Relaxed structures: Pb3Ca on amorphous Al2O3

The learned potential PET-MAD made the oxide and the electrode by melting and quenching. DFT then relaxed the atoms toward forces of 0.1 eV/Å.

A periodic stack of oxide and electrode (Al58Ca9O87Pb27), relaxed in r2SCAN:
181
Lattice="10.5 0 0 0 10.5 0 0 0 27.31" pbc="T T T"
Al 2.792 6.076 0.214
O 6.152 3.496 0.353
O 8.926 4.716 0.397
Al 0.316 0.655 0.539
O 6.195 5.98 0.543
Al 5.719 1.81 0.571
O 3.452 4.314 0.584
O 3.961 1.484 0.666
Al 3.519 10.235 0.776
O 1.69 9.994 0.863
Al 2.782 2.764 1
O 1.069 6.127 0.985
Al 5.627 7.645 1.139
Al 1.081 8.055 1.108
Al 7.273 4.707 1.153
O 9.748 8.285 1.326
O 3.955 6.86 1.51
Al 10.092 5.408 1.559
O 4.907 9.477 1.59
O 10.158 1.302 2.033
O 6.19 1.369 2.205
O 8.796 6.26 2.443
O 6.594 7.832 2.622
O 2.311 2.535 2.709
O 0.215 4.256 2.73
O 8.085 9.886 2.675
Al 6.273 10.076 2.682
O 7.332 4.143 2.829
O 1.847 7.958 2.769
Al 8.475 8.089 2.778
Al 0.524 2.543 2.971
Al 3.256 6.766 3.16
Al 6.546 2.645 3.427
Al 9.194 0.583 3.514
O 2.685 5.168 3.698
Al 8.061 5.538 3.922
O 7.818 1.671 4.193
O 4.985 3.084 4.239
Al 3.087 3.368 4.175
Al 1.015 8.48 4.227
Al 0.811 5.094 4.328
O 10.182 9.641 4.313
O 5.869 9.66 4.328
O 10.354 1.777 4.387
O 4.237 7.478 4.52
O 8.245 7.562 4.507
Al 6.142 7.742 4.474
O 6.433 5.884 4.704
O 9.494 4.977 4.833
O 0.848 6.831 4.937
O 1.489 3.615 5.153
O 2.131 9.261 5.333
O 3.306 1.824 5.561
Al 0.52 2.3 5.919
Al 7.863 1.841 6.011
Al 4.875 2.556 6.034
Al 3.406 8.174 5.965
O 7.524 3.607 6.053
Al 5.879 10.008 6.063
Al 10.109 9.995 6.163
Al 2.721 0.285 6.292
O 6.104 1.285 6.338
Al 6.456 4.999 6.254
Al 8.231 7.622 6.317
O 6.616 8.379 6.322
O 8.617 0.309 6.361
Al 9.149 4.615 6.545
O 0.954 0.67 6.552
O 4.192 9.678 6.57
O 4.942 4.211 6.763
Al 0.737 6.915 6.787
O 9.918 8.265 6.754
O 7.891 5.958 6.903
O 9.774 2.947 6.956
O 2.514 7.091 7.043
O 0.045 5.436 7.377
Ca 3.658 5.472 8.228
Ca 0.049 3.62 9.088
Pb 3.052 1.306 9.197
Pb 6.968 3.38 9.716
Pb 1.951 9.079 10.399
Pb 7.672 6.692 10.596
Pb 2.761 4.202 11.03
Pb 8.687 1.168 11.135
Pb 0.448 6.202 11.202
Pb 4.116 7.197 11.403
Pb 5.026 1.748 11.451
Pb 1.226 1.576 11.694
Pb 6.396 9.312 11.751
Pb 9.713 8.834 11.9
Pb 8.999 4.024 12.229
Pb 5.956 4.899 12.441
Ca 3.368 9.962 13.324
Ca 7.141 1.512 14.024
Ca 3.488 3.626 14.273
Ca 8.35 6.87 14.351
Pb 2.882 6.867 14.65
Pb 0.401 8.906 14.972
Pb 1.304 1.387 15.189
Pb 0.565 4.773 15.568
Pb 5.539 8.886 15.707
Pb 5.61 5.745 15.851
Pb 4.424 1.189 16.381
Pb 8.271 9.97 16.467
Pb 9.372 2.278 16.827
Pb 6.487 3.113 16.772
Pb 10.217 7.151 17.412
Ca 2.654 9.081 17.559
Pb 3.039 5.68 17.677
Pb 2.031 2.742 17.859
Ca 6.937 7.213 18.31
Ca 6.932 1.123 19.705
O 3.079 9.185 19.814
O 7.162 5.883 20.079
Al 4.808 8.993 20.104
O 10.404 2.462 20.387
O 1.677 4.996 20.649
O 8.572 10.405 20.622
O 4.511 5.131 20.696
O 0.378 9.794 20.688
Al 10.031 0.867 20.863
Al 6.139 4.657 20.905
O 6.249 2.884 21.007
O 9.541 7.127 21.114
Al 1.928 9.18 21.108
Al 0.571 6.245 21.208
Al 0.786 3.576 21.324
Al 7.833 6.614 21.516
Al 9.323 8.956 21.472
Al 3.272 4.574 21.708
O 1.72 7.505 21.759
O 4.88 9.141 21.904
O 2.274 3.066 22.118
O 7.633 8.285 22.13
O 6.808 0.635 22.351
O 10.452 4.86 22.39
O 7.022 5.35 22.503
Al 5.758 2.185 22.607
O 2.25 10.135 22.576
O 9.919 1.173 22.699
Al 6.464 9.438 22.748
O 4.557 3.575 23.037
O 10.102 9.137 23.109
O 3.103 5.593 23.25
O 4.341 1.098 23.266
Al 8.224 1.238 23.305
Al 3.947 9.817 23.282
Al 2.272 7.099 23.392
Al 3.097 2.328 23.51
Al 0.745 0.107 23.559
O 7.244 2.729 23.619
Al 7.122 4.451 24.019
Al 10.351 5.228 24.098
O 0.687 6.797 24.215
O 3.187 8.354 24.187
O 1.575 1.541 24.321
O 5.606 9.439 24.308
Al 4.08 4.729 24.506
O 8.195 0.135 24.63
O 8.686 4.943 24.736
Al 10.278 8.325 24.652
O 3.098 3.32 25.071
O 1.005 9.567 25.143
O 5.784 4.653 25.172
O 0.439 4.151 25.422
Al 1.518 2.752 25.593
Al 2.541 8.884 25.741
O 9.203 7.821 25.849
O 3.808 5.821 26.031
Al 5.777 9.681 26.034
Al 9.286 4.018 26.142
Al 8.202 0.889 26.157
O 8.94 2.394 26.242
O 3.971 9.728 26.419
O 6.453 0.76 26.662
Al 5.114 4.851 26.904
O 2.139 7.744 26.975
O 9.323 10.406 27.136
O 6.778 8.617 27.166
Al 8.676 8.709 27.195
O 1.362 2.14 27.282

A periodic stack of oxide and electrode (Al58Ca9O87Pb27), relaxed in r2SCAN:
181
Lattice="10.5 0 0 0 10.5 0 0 0 27.6575" pbc="T T T"
O 5.17 2.421 0.246
O 4.525 5.369 0.195
O 0.264 7.393 0.239
Al 6.32 8.685 0.422
O 6.407 10.399 0.402
O 7.348 4.145 0.499
O 0.892 1.685 0.742
Al 5.648 4.097 0.745
Al 1.169 3.448 0.824
O 8.039 8.168 0.781
Al 2.983 5.341 1.091
Al 6.183 1.317 1.294
O 0.963 9.613 1.324
O 4.97 8.282 1.43
Al 8.455 3.532 1.655
O 10.211 4.028 1.695
O 2.728 3.679 1.782
O 7.867 1.827 1.952
Al 0.862 7.901 1.982
O 2.166 6.562 2.062
Al 1.213 0.629 2.187
O 5.393 4.102 2.544
Al 8.176 7.847 2.523
O 9.754 7.055 2.629
O 5.17 1.443 2.761
O 2.759 1.023 2.898
Al 3.757 2.764 2.948
O 6.731 6.869 2.899
Al 9.964 5.312 3.037
Al 5.131 7.727 3.037
Al 8.547 0.669 3.123
O 8.297 4.596 3.106
O 10.319 0.804 3.264
O 7.99 9.469 3.257
Al 6.615 5.141 3.386
Al 4.213 0.242 3.65
O 4.207 6.407 3.777
O 1.451 8.16 3.81
Al 2.344 6.529 3.896
O 0.826 5.438 4.139
O 4.827 9.131 4.128
O 3.154 3.247 4.59
O 8.333 0.973 4.865
Al 10.302 0.778 5.112
O 6.508 5.233 5.125
O 4.178 0.919 5.245
Al 8.01 9.378 5.164
O 7.759 7.703 5.386
Al 0.789 8.798 5.357
O 9.736 9.575 5.41
O 0.163 2.452 5.532
Al 4.473 5.916 5.581
O 1.448 10.471 5.555
O 2.66 6.155 5.658
Al 1.768 3.158 5.844
Al 4.264 2.641 6.017
O 9.423 5.451 6.008
Al 0.739 5.904 5.961
Al 5.151 9.081 6.021
Al 7.804 6.182 6.122
O 6.66 10.085 6.142
O 8.04 3.152 6.266
Al 2.899 0.434 6.406
Al 7.366 1.392 6.389
O 4.97 7.372 6.419
O 4.639 4.375 6.47
Al 9.707 3.708 6.597
Al 6.464 4.03 6.621
O 0.842 7.573 6.573
O 5.857 2.289 6.673
O 0.987 4.383 6.814
O 2.762 2.129 6.908
O 3.725 9.55 7.008
O 7.142 5.391 7.587
Ca 2.928 7.58 7.671
Pb 9.175 2.055 8.909
Pb 0.511 10.076 9.674
Ca 7.468 5.484 9.759
Ca 7.105 10.46 10.224
Pb 3.962 0.254 11.239
Pb 5.511 7.795 11.412
Pb 0.914 2.092 11.588
Pb 10.32 5.331 11.553
Pb 9.126 8.276 11.58
Pb 2.867 6.189 11.672
Pb 8.231 2.653 11.899
Pb 4.113 3.39 12.015
Pb 1.773 8.937 12.467
Pb 7.083 5.325 12.963
Pb 6.024 0.906 13.58
Ca 9.506 0.233 13.79
Pb 1.508 4.191 14.109
Pb 6.967 8.489 14.176
Ca 2.799 1.157 14.381
Ca 9.816 6.848 14.645
Pb 4.256 6.613 14.686
Pb 5.684 3.557 15.292
Pb 1.162 9.185 15.992
Pb 4.473 9.563 16.081
Pb 9.049 4.106 16.311
Pb 2.942 3.155 16.929
Pb 1.861 6.106 16.921
Pb 8.314 9.194 16.958
Pb 10.087 1.29 17.09
Pb 2.366 0.357 18.261
Ca 5.942 0.82 18.349
Pb 6.516 4.326 18.274
Ca 4.854 7.151 18.271
Pb 9.326 6.523 18.377
Ca 0.708 3.789 19.386
O 4.127 7.728 20.43
O 9.451 3.014 20.633
Al 7.925 3.859 20.58
O 5.753 10.459 20.642
O 2.321 5.04 20.784
Al 2.765 6.724 21.037
O 1.306 7.689 21.062
Al 4.616 9.23 21.311
O 1.405 2.413 21.392
Al 9.536 6.651 21.433
O 3.063 10.19 21.512
O 0.268 0.028 21.598
O 8.132 5.4 21.597
Al 6.726 0.957 21.731
Al 10.101 1.789 21.715
O 6.717 2.807 21.698
Al 1.507 9.294 21.661
O 8.435 0.72 21.831
O 3.814 2.713 21.918
O 8.888 8.195 21.884
Al 2.35 3.824 21.989
Al 2.663 1.307 22.103
Al 9.285 9.77 22.35
Al 5.278 3.516 22.413
O 5.454 5.265 22.516
O 3.018 6.672 22.863
O 10.406 6.193 23.015
O 5.001 8.623 22.966
Al 7.19 5.527 23.067
O 5.994 0.641 23.311
O 10.156 2.417 23.399
O 1.389 8.877 23.404
Al 4.732 6.792 23.493
Al 1.391 7.11 23.528
O 2.03 1.089 23.736
O 2.292 3.892 23.771
O 6.554 6.846 24.029
O 9.65 10.095 24.078
O 5.26 3.259 24.218
O 8.271 4.695 24.225
Al 5.401 9.73 24.443
Al 0.938 10.292 24.489
Al 1.167 2.596 24.634
Al 9.038 3.106 24.563
Al 6.141 1.788 24.655
Al 9.895 5.655 24.727
Al 3.716 4.047 24.891
O 7.898 1.777 25.117
O 4.256 5.766 25.078
O 7.148 9.401 25.119
O 0.995 6.491 25.177
Al 8.568 0.026 25.398
O 10.397 3.964 25.354
Al 7.266 7.63 25.385
O 4.333 8.674 25.461
O 5.073 0.778 25.575
O 0.543 1.257 25.705
O 8.913 7.122 25.776
O 3.08 2.877 26.028
O 1.383 9.382 25.99
Al 3.028 9.127 26.541
Al 4.535 6.739 26.563
Al 4.003 1.551 26.762
O 6.169 7.418 26.768
O 9.462 9.944 26.845
Al 1.389 6.552 26.856
O 2.944 7.383 27.12
Al 0.828 0.223 27.174
Al 9.361 8.19 27.224
O 2.996 0.227 27.321
O 1.673 4.948 27.573

A periodic stack of oxide and electrode (Al58Ca9O87Pb27), relaxed in r2SCAN:
181
Lattice="10.5 0 0 0 10.5 0 0 0 26.9573" pbc="T T T"
Al 3.679 1.482 0.13
O 7.846 9.891 0.063
Al 9.382 5.506 0.275
O 5.681 7.804 0.331
O 4.895 0.118 0.446
O 8.804 3.775 0.477
Al 2.175 5.999 0.467
Al 6.097 3.516 0.626
Al 4.181 8.868 0.697
Al 9.663 9.803 0.731
Al 6.573 0.277 0.874
O 7.011 2.006 0.864
O 8.223 6.572 0.861
O 1.066 9.711 0.95
O 9.794 1.045 0.97
O 0.495 5.437 0.99
O 2.996 7.406 1.214
Al 1.179 1.091 1.455
Al 6.681 6.761 1.511
Al 8.764 2.341 1.57
O 5.8 5.057 1.609
O 3.092 1.601 1.962
O 2.678 4.902 2.062
O 0.533 2.725 2.327
O 9.376 9.069 2.317
Al 0.986 4.449 2.427
O 3.978 9.256 2.484
O 6.684 10.057 2.5
Al 4.322 5.037 2.691
Al 3.127 7.772 2.897
O 0.915 0.363 3.241
O 8.143 2.365 3.176
O 7.037 7.505 3.173
Al 0.37 9.192 3.312
O 4.4 6.647 3.394
Al 7.957 9.129 3.413
Al 3.764 2.216 3.475
Al 5.195 9.941 3.536
O 1.638 8.003 3.813
O 5.169 1.174 3.897
Al 0.749 1.968 3.947
O 4.614 3.77 3.876
O 0.294 4.743 3.968
Al 6.96 1.637 4.198
Al 5.754 7.207 4.419
O 2.317 2.634 4.485
O 7.76 0.097 4.718
O 9.632 8.99 4.709
O 5.343 8.819 4.825
O 10.249 1.551 5.341
O 6.034 5.731 5.339
O 2.547 5.811 5.456
Al 9.281 0.09 5.58
O 6.701 2.692 5.594
Al 10.357 5.04 5.595
Al 1.712 7.326 5.578
Al 2.508 4.084 5.654
Al 5.44 4.031 5.793
O 0.073 6.74 6.032
O 8.733 4.677 6.141
Al 9.474 8.08 6.33
O 0.896 3.824 6.492
O 7.911 7.418 6.527
O 1.735 8.765 6.53
O 3.919 3.539 6.553
Al 7.36 5.808 6.552
Al 7.837 3.281 6.849
Al 0.19 2.26 6.962
O 9.722 9.744 7.1
O 6.577 4.418 7.377
O 9.003 2.181 7.541
O 1.35 1.111 7.589
Al 1.081 9.822 7.75
Ca 3.28 2.241 8.351
Pb 3.863 8.375 9.226
Ca 9.112 0.801 9.435
Pb 8.366 7.948 9.999
Pb 6.011 10.427 10.172
Pb 0.732 3.206 10.57
Pb 0.875 8.895 10.6
Pb 5.844 6.529 10.895
Pb 4.946 3.48 11.304
Pb 2.989 1.113 11.493
Pb 8.23 3.204 11.59
Ca 2.686 6.047 11.553
Pb 9.988 5.761 11.791
Pb 4.378 8.985 12.427
Pb 10.289 0.829 12.82
Pb 7.781 9.049 12.798
Ca 6.085 1.273 13.34
Pb 2.018 3.407 13.619
Ca 7.599 5.772 14.065
Pb 0.894 6.274 14.766
Pb 4.382 6.634 14.771
Pb 1.018 9.321 15.283
Pb 4.84 3.732 15.517
Pb 7.835 2.623 15.569
Pb 6.107 9.099 15.691
Pb 0.6 2.001 16.041
Pb 3.909 0.898 16.162
Pb 8.895 7.892 16.469
Pb 9.614 4.704 16.702
Pb 3.399 8.193 17.241
Ca 2.49 4.652 17.662
Ca 8.275 0.314 17.79
Ca 6.399 6.176 17.755
Pb 6.07 2.759 18.187
Ca 1.324 10.389 18.67
Pb 5.358 10.212 19.004
Al 9.362 7.487 19.274
O 1.25 5.476 19.369
Al 10.204 4.559 19.476
O 0.257 8.547 19.643
O 9.336 0.567 19.893
O 3.472 4.189 19.914
O 0.603 2.997 19.979
O 9.139 5.9 20.085
O 6.417 5.997 20.205
O 2.132 1.009 20.419
O 8.662 3.54 20.401
O 8.209 8.311 20.473
Al 9.686 2.137 20.615
Al 2.442 2.752 20.68
Al 4.961 4.942 20.668
Al 2.291 5.494 20.788
Al 7.765 4.908 21.044
Al 1.117 8.435 21.142
Al 8.963 9.792 21.081
Al 3.547 0.282 21.21
O 2.784 8.979 21.172
O 3.878 6.261 21.344
Al 6.977 7.361 21.316
O 3.887 2.098 21.745
O 6.044 3.983 21.737
O 1.277 6.769 21.687
O 1.993 4.034 21.903
O 5.706 8.3 22.041
Al 3.918 7.93 22.118
O 10.449 9.435 22.104
O 7.66 10.28 22.186
O 9.554 1.862 22.384
O 7.741 6.175 22.461
Al 5.235 2.694 22.738
O 4.247 10.229 22.795
Al 6.015 9.973 22.919
O 9.966 4.811 23.146
Al 0.657 6.105 23.164
Al 8.164 1.137 23.401
O 6.373 1.458 23.368
Al 10.116 3.107 23.537
Al 2.525 3.843 23.556
O 10.113 7.425 23.807
O 3.288 8.017 23.796
Al 10.351 9.262 23.869
O 4.234 3.627 24.008
O 2.087 5.499 23.963
Al 8.655 6.355 24.026
O 1.272 2.629 24.142
O 8.88 10.204 24.347
O 8.736 2.582 24.581
Al 3.861 9.716 24.565
O 5.672 9.264 24.66
O 1.207 10.03 24.751
O 4.921 6.273 24.974
Al 3.051 6.62 24.978
O 7.622 7.568 24.961
O 3.547 0.929 25.137
Al 1.82 1.197 25.114
Al 5.903 7.637 25.439
O 9.004 5.305 25.46
Al 4.682 4.45 25.581
Al 8.342 9.058 25.59
Al 8.177 3.759 25.736
O 6.487 4.151 25.94
O 1.619 7.11 26.024
O 3.201 5.189 26.249
O 9.978 8.778 26.216
O 3.25 9.049 26.164
Al 1.401 8.847 26.334
O 1.83 1.596 26.809
O 4.539 3.038 26.947
